Relaxed point defects in TaW3 (Immm)

Each is one defect in a periodic cell, named by the atoms that it adds and removes. Nearby atoms may have rearranged, and its site needn't be the most stable one. Unless it was free, the lattice is the bulk crystal's, which may come from another functional.

One interstitial Be atom (BeTa16W48), relaxed in r2SCAN with the lattice free:
65
Lattice="6.4606 9.0274 0 6.4606 -9.0274 0 -6.4606 0 -9.0535" pbc="T T T"
W -4.825 -2.254 -9.048
W 4.83 -2.254 -9.048
Ta 6.463 -0.004 -9.038
W -4.825 2.245 -9.048
W 4.83 2.245 -9.048
W 0.002 -6.767 -6.827
W 1.616 -4.528 -6.76
W 4.848 -4.508 -6.76
W -3.162 -2.31 -6.824
W 0.002 -2.281 -6.823
W 3.166 -2.31 -6.824
W -4.417 -0.004 -6.76
W -1.544 -0.004 -6.753
W 1.549 -0.004 -6.753
W 4.422 -0.004 -6.76
W -3.162 2.302 -6.824
W 0.002 2.273 -6.823
W 3.166 2.302 -6.824
W 1.616 4.52 -6.76
W 4.848 4.499 -6.76
W 0.002 6.759 -6.827
Be 6.463 -0.004 -6.721
Ta 1.63 -6.79 -4.539
W 3.232 -4.518 -4.526
W 6.463 -4.502 -4.527
Ta 1.6 -2.275 -4.515
Ta 4.835 -2.246 -4.539
W -3.161 -0.004 -4.471
W 0.002 -0.004 -4.501
W 3.166 -0.004 -4.471
W 6.463 -0.004 -4.489
Ta 4.835 2.238 -4.539
Ta -1.596 2.266 -4.515
Ta 1.6 2.266 -4.515
W 3.232 4.51 -4.526
W 6.463 4.493 -4.527
Ta 1.63 6.782 -4.539
Ta 4.865 6.753 -4.515
W 1.616 -4.52 -2.3
W 4.849 -4.516 -2.3
W -1.608 -0.004 -2.28
W 1.612 -0.004 -2.28
W 4.847 -0.004 -2.295
W 8.079 -0.004 -2.295
W 1.616 4.512 -2.3
W 4.849 4.508 -2.3
W 6.463 -6.775 -2.215
W 3.232 -2.269 -2.235
W 6.463 -2.264 -2.245
W 9.693 -2.269 -2.235
W 3.232 2.26 -2.235
W 6.463 2.256 -2.245
W 9.693 2.26 -2.235
W 6.463 6.767 -2.215
Ta 3.298 -0.004 -0.051
Ta 9.627 -0.004 -0.051
Ta 3.232 -4.518 -0.011
Ta 6.463 -4.535 -0.005
W 4.865 -2.275 -0.016
W 8.06 -2.275 -0.016
Ta 6.463 -0.004 -0.02
W 4.865 2.267 -0.016
W 8.06 2.267 -0.016
Ta 3.232 4.51 -0.011
Ta 6.463 4.527 -0.005
